Relaxed crystal structures

Cu2FeF6 (Cmcm), relaxed in r2SCAN+U:
{"group": "Cmcm", "cell": {"a": 8.989, "b": 5.876, "c": 10.188}, "sites": [["Cu", "8e", 0.3347, 0, 0], ["Fe", "4a", 0, 0, 0], ["F", "8f", 0, 0.3416, 0.0846], ["F", "16h", 0.1765, 0.1379, 0.5966]]}

Cu2FeF6 (P21/c), relaxed in r2SCAN+U:
{"group": "P2_1/n", "cell": {"a": 4.605, "b": 4.602, "c": 9.874, "beta": 94}, "sites": [["Fe", "2a", 0, 0, 0], ["Cu", "4e", -0.0042, -0.0102, 0.3324], ["F", "4e", 0.3035, 0.2969, 0.0126], ["F", "4e", 0.2899, 0.2796, 0.3407], ["F", "4e", 0.3003, 0.3119, 0.6721]]}

Cu2FeF6 (P-1), relaxed in r2SCAN+U:
{"group": "P-1", "cell": {"a": 4.817, "b": 5.287, "c": 6.559, "alpha": 111.96, "beta": 58.56, "gamma": 90.11}, "sites": [["Fe", "1a", 0, 0, 0], ["Cu", "1e", 0.5, 0.5, 0], ["Cu", "1b", 0, 0, 0.5], ["F", "2i", 0.2792, 0.2486, -0.113], ["F", "2i", 0.3868, -0.259, -0.1081], ["F", "2i", -0.0921, 0.1885, 0.3531]]}

Cu2FeF6 (P21/c), relaxed in r2SCAN+U:
{"group": "P2_1/c", "cell": {"a": 9.906, "b": 4.59, "c": 5.832, "beta": 128.08}, "sites": [["Fe", "2a", 0, 0, 0], ["Cu", "4e", 0.3377, 0.0014, 0.0127], ["F", "4e", -0.1088, 0.3069, -0.3167], ["F", "4e", 0.23, 0.288, -0.2789], ["F", "4e", 0.5586, 0.2966, -0.2938]]}

Cu2FeF6 (P21/c), relaxed in r2SCAN+U:
{"group": "P2_1/n", "cell": {"a": 13.957, "b": 4.56, "c": 3.312, "beta": 94.93}, "sites": [["Fe", "2a", 0, 0, 0], ["Cu", "4e", 0.3324, 0.0125, -0.0196], ["F", "4e", 0.0983, 0.3148, 0.0672], ["F", "4e", 0.4313, 0.3035, -0.0162], ["F", "4e", 0.7638, 0.2839, 0.0351]]}

Cu2FeF6 (P-1), relaxed in r2SCAN+U:
{"group": "P-1", "cell": {"a": 6.539, "b": 6.88, "c": 7.099, "alpha": 103.49, "beta": 114.91, "gamma": 106.57}, "sites": [["Cu", "1a", 0, 0, 0], ["Cu", "1b", 0, 0, 0.5], ["Cu", "1d", 0.5, 0, 0], ["Cu", "1e", 0.5, 0.5, 0], ["Fe", "1c", 0, 0.5, 0], ["Fe", "1f", 0.5, 0, 0.5], ["F", "2i", 0.144, 0.3163, 0.1157], ["F", "2i", 0.1614, 0.9952, 0.8093], ["F", "2i", 0.1778, 0.7386, 0.3054], ["F", "2i", 0.2783, 0.6258, 0.9559], ["F", "2i", 0.326, 0.1645, 0.5645], ["F", "2i", 0.4445, 0.0769, 0.244]]}

Cu2FeF6 (Pnnn), relaxed in r2SCAN+U:
{"group": "Pnnn", "origin": 1, "cell": {"a": 8.099, "b": 7.581, "c": 7.377}, "sites": [["Fe", "4e", 0.25, 0.25, 0.25], ["Cu", "4f", 0.75, 0.75, 0.75], ["Cu", "2b", 0.5, 0, 0], ["Cu", "2c", 0, 0, 0.5], ["F", "8m", 0.0097, 0.1772, 0.3169], ["F", "8m", 0.3267, -0.0042, 0.1812], ["F", "8m", 0.2047, 0.2967, -0.0073]]}

Cu2FeF6 (P21/c), relaxed in r2SCAN+U:
{"group": "P2_1/c", "cell": {"a": 5.527, "b": 13.83, "c": 5.45, "beta": 90.71}, "sites": [["Cu", "4e", 0.2134, 0.1695, 0.1572], ["Cu", "4e", 0.2859, 0.6695, 0.6539], ["Fe", "4e", 0.2528, 0.0007, 0.6637], ["F", "4e", 0.0841, 0.0767, 0.3862], ["F", "4e", 0.084, 0.0922, 0.9004], ["F", "4e", 0.1488, 0.7458, 0.9086], ["F", "4e", 0.3495, 0.247, 0.4103], ["F", "4e", 0.4104, 0.5919, 0.3911], ["F", "4e", 0.4236, 0.5783, 0.8798]]}

Cu2FeF6 (P21), relaxed in r2SCAN+U:
{"group": "P2_1", "cell": {"a": 55.527, "b": 4.58, "c": 3.329, "beta": 94.92}, "sites": [["Fe", "2a", 0.0216, 0.0003, 0.2809], ["Fe", "2a", 0.0648, 0.5002, 0.8427], ["Fe", "2a", 0.1081, 0.0005, 0.4043], ["Fe", "2a", 0.1513, 0.5, 0.9655], ["Cu", "2a", 0.1931, -0.0108, 0.488], ["Cu", "2a", 0.2342, 0.4875, 0.9527], ["Cu", "2a", 0.2751, -0.0124, 0.4214], ["Cu", "2a", 0.316, 0.4875, 0.8903], ["Cu", "2a", 0.3569, -0.0124, 0.3591], ["Cu", "2a", 0.3978, 0.4875, 0.8279], ["Cu", "2a", 0.4387, -0.0124, 0.2968], ["Cu", "2a", 0.4796, 0.4875, 0.7656], ["F", "2a", 0.0478, 0.2983, 0.3184], ["F", "2a", -0.0046, 0.7026, 0.2433], ["F", "2a", 0.091, 0.2013, 0.8803], ["F", "2a", 0.0386, 0.7982, 0.8052], ["F", "2a", 0.1339, 0.3039, 0.4447], ["F", "2a", 0.0819, 0.7017, 0.367], ["F", "2a", 0.176, 0.1868, 1.0395], ["F", "2a", 0.1252, 0.8007, 0.9284], ["F", "2a", 0.217, 0.2875, 0.5102], ["F", "2a", 0.1682, 0.7022, 0.4851], ["F", "2a", 0.2579, 0.1869, 0.9795], ["F", "2a", 0.2103, 0.7857, 0.9288], ["F", "2a", 0.2988, 0.2885, 0.4486], ["F", "2a", 0.2514, 0.6869, 0.3945], ["F", "2a", 0.3396, 0.1865, 0.9175], ["F", "2a", 0.2923, 0.7885, 0.8631], ["F", "2a", 0.3805, 0.2886, 0.3863], ["F", "2a", 0.3332, 0.6865, 0.3319], ["F", "2a", 0.4214, 0.1864, 0.8551], ["F", "2a", 0.3741, 0.7886, 0.8008], ["F", "2a", 0.4623, 0.2887, 0.3239], ["F", "2a", 0.415, 0.6864, 0.2696], ["F", "2a", 0.5032, 0.1864, 0.7927], ["F", "2a", 0.4559, 0.7887, 0.7384]]}

Cu2FeF6 (P1), relaxed in r2SCAN+U:
{"group": "P1", "cell": {"a": 4.555, "b": 8.812, "c": 8.929, "alpha": 60.99, "beta": 88.94, "gamma": 89.26}, "sites": [["Cu", "1a", 0, 0, 0], ["Cu", "1a", 0.0005, 0.3531, 0.3679], ["Cu", "1a", 0.0054, 0.7297, 0.6346], ["Cu", "1a", 0.4904, 0.6667, 0.9956], ["Cu", "1a", 0.498, 0.0616, 0.3013], ["Cu", "1a", 0.5191, 0.3627, 0.6976], ["Fe", "1a", 0.0021, 0.3651, 0.9959], ["Fe", "1a", 0.483, 0.6923, 0.3313], ["Fe", "1a", 0.5049, 0.03, 0.6672], ["F", "1a", 0.2277, 0.2607, 0.2262], ["F", "1a", 0.2383, 0.5601, 0.2595], ["F", "1a", 0.2425, 0.8996, 0.2031], ["F", "1a", 0.2433, 0.5856, 0.8816], ["F", "1a", 0.2507, 0.6169, 0.5381], ["F", "1a", 0.263, 0.8883, 0.8937], ["F", "1a", 0.2679, 0.9466, 0.5246], ["F", "1a", 0.2695, 0.2546, 0.9018], ["F", "1a", 0.2789, 0.2477, 0.5986], ["F", "1a", 0.7101, 0.7585, 0.1223], ["F", "1a", 0.7141, 0.8302, 0.3991], ["F", "1a", 0.725, 0.4815, 0.4622], ["F", "1a", 0.7377, 0.4638, 0.1034], ["F", "1a", 0.743, 0.1616, 0.4476], ["F", "1a", 0.7497, 0.8199, 0.7448], ["F", "1a", 0.767, 0.1106, 0.7991], ["F", "1a", 0.7713, 0.1314, 0.1017], ["F", "1a", 0.7791, 0.4876, 0.7671]]}

Cu2FeF6 (P-1), relaxed in r2SCAN+U:
{"group": "P-1", "cell": {"a": 6.518, "b": 10.29, "c": 3.314, "alpha": 92.3, "beta": 93.65, "gamma": 108.27}, "sites": [["Fe", "1a", 0, 0, 0], ["Fe", "1f", 0.5, 0, 0.5], ["Cu", "2i", 0.6664, 0.3324, 0.0256], ["Cu", "2i", 0.1703, 0.3377, 0.5115], ["F", "2i", 0.103, 0.203, 0.0649], ["F", "2i", 0.8015, 0.0011, 0.484], ["F", "2i", 0.7609, 0.5273, 0.0436], ["F", "2i", 0.5696, 0.136, 0.0159], ["F", "2i", 0.4605, 0.3284, 0.5735], ["F", "2i", 0.875, 0.3365, 0.4718]]}

Cu2FeF6 (P21212), relaxed in r2SCAN+U:
{"group": "P2_12_12", "cell": {"a": 13.924, "b": 4.547, "c": 3.316}, "sites": [["Fe", "2a", 0, 0, 0.8394], ["Cu", "4c", 0.3325, 0.0114, 0.6992], ["F", "4c", 0.0987, 0.3147, 0.875], ["F", "4c", 0.4309, 0.3022, 0.6612], ["F", "4c", 0.2368, 0.7136, 0.7192]]}

Cu2FeF6 (P21/c), relaxed in HSE06:
{"group": "P2_1/n", "cell": {"a": 14.063, "b": 4.592, "c": 3.335, "beta": 95.22}, "sites": [["Fe", "2a", 0, 0, 0], ["Cu", "4e", 0.3329, 0.0116, -0.0209], ["F", "4e", 0.0991, 0.311, 0.0746], ["F", "4e", 0.4317, 0.2998, -0.0154], ["F", "4e", 0.764, 0.2825, 0.0408]]}

Cu2FeF6 (P-1), relaxed in r2SCAN+U:
{"group": "P-1", "cell": {"a": 4.62, "b": 13.814, "c": 3.317, "alpha": 87.65, "beta": 95.2, "gamma": 91.42}, "sites": [["Cu", "1a", 0, 0, 0], ["Fe", "2i", 0.4949, 0.1687, 0.5125], ["Cu", "2i", -0.0118, 0.3373, 0.0305], ["Cu", "1h", 0.5, 0.5, 0.5], ["F", "2i", 0.2949, 0.0998, 0.0051], ["F", "2i", 0.7935, 0.0675, 0.551], ["F", "2i", 0.1911, 0.2676, 0.4786], ["F", "2i", 0.2906, 0.4341, 0.0538], ["F", "2i", 0.6949, 0.2368, 1.0191], ["F", "2i", 0.7842, 0.4015, 0.5642]]}

Cu2FeF6 (P-1), relaxed in r2SCAN+U:
{"group": "P-1", "cell": {"a": 5.508, "b": 5.825, "c": 13.819, "alpha": 93.29, "beta": 90.94, "gamma": 108.6}, "sites": [["Cu", "2i", 0.2427, 0.251, 0.498], ["Cu", "2i", 0.2493, 0.7506, 0.6658], ["Cu", "2i", 0.2509, 0.2506, 0.8322], ["Cu", "2i", 0.2568, 0.2486, 0.1699], ["Fe", "2i", 0.248, 0.7506, 0.9998], ["Fe", "2i", 0.2521, 0.7495, 0.3347], ["F", "2i", 0.0941, 0.3986, 0.5978], ["F", "2i", 0.0775, 0.8751, 0.2344], ["F", "2i", 0.0717, 0.875, 0.8999], ["F", "2i", 0.0866, 0.8753, 0.5695], ["F", "2i", 0.1012, 0.3985, 0.932], ["F", "2i", 0.1105, 0.4018, 0.2678], ["F", "2i", 0.3905, 0.0979, 0.4004], ["F", "2i", 0.4027, 0.1004, 0.0691], ["F", "2i", 0.4117, 0.6275, 0.7624], ["F", "2i", 0.4228, 0.6213, 0.0996], ["F", "2i", 0.4015, 0.1025, 0.7331], ["F", "2i", 0.4291, 0.6254, 0.4341]]}
